Crystal record: Na2LiBi (P63/mmc)

Na2LiBi was derived from Na2LiSb (P63/mmc; itself a constructed crystal) by replacing Sb by Bi.

PBEsol: plane-wave DFT (VASP), gave the structure
HSE06: hybrid DFT (VASP), relaxed for itself
PET-MAD-S 1.6+D3(BJ): machine-learned potential, relaxed for itself
r2SCAN: meta-GGA DFT (VASP), relaxed for itself

Computing times, on virtual CPUs of a shared Intel Xeon server
Method | k-points | One run
PBEsol (VASP) | 6×6×3 | 59 s on 1 CPU
r2SCAN (VASP) | 6×6×3 | 2.1 min on 1 CPU
HSEsol (VASP) | 4×4×2 | 1.9 min on 12 CPUs
HSE06 (VASP) | 4×4×2 | 2.9 min on 16 CPUs
PET-MAD-S 1.6+D3(BJ) | n/a | under 1 s on 1 CPU
One run is the wall time to compute the 8-atom cell from scratch, at fixed geometry with those k-points, plus any analysis of its bands, orbitals and charges, which differs between methods. Semilocal runs correct the energies, forces and stresses of HSE06 (VASP) for a coarse k-mesh, and a single run's time leaves them out.

Spin-orbit coupling is left out of the properties listed below, though the crystal holds Bi. The HSE06 k-mesh is coarse, which can put its gap about 0.1 eV off.

Band gap (eV): PBEsol gives 0.00, HSE06 gives 0.50, r2SCAN gives 0.56
Formation energy (eV/atom): PBEsol gives −0.441, HSE06 gives −0.520, PET-MAD-S 1.6+D3(BJ) gives −0.574, r2SCAN gives −0.568
Volume per atom (Å³): PBEsol gives 26.92, HSE06 gives 27.20, PET-MAD-S 1.6+D3(BJ) gives 26.35, r2SCAN gives 27.11
Bulk modulus (GPa): PBEsol gives 21, PET-MAD-S 1.6+D3(BJ) gives 22
Harmonic-mean electron mass (m_e): r2SCAN gives 0.080
Harmonic-mean hole mass (m_e): r2SCAN gives 0.22
Shear modulus (GPa): PBEsol gives 15, PET-MAD-S 1.6+D3(BJ) gives 18
Debye temperature from elasticity (K): PBEsol gives 214, PET-MAD-S 1.6+D3(BJ) gives 230
Highest TO phonon at Γ (cm⁻¹): PBEsol gives 297, PET-MAD-S 1.6+D3(BJ) gives 306

It has no band gap in PBEsol.

At 0 K, PBEsol finds no imaginary vibration at the zone centre.

Hexagonal, P63/mmc (No. 194), with a = 5.048 Å, c = 9.761 Å
Li 2b (0, 0, 1/4)
Na 4f (2/3, 1/3, 0.086)
Bi 2c (1/3, 2/3, 1/4)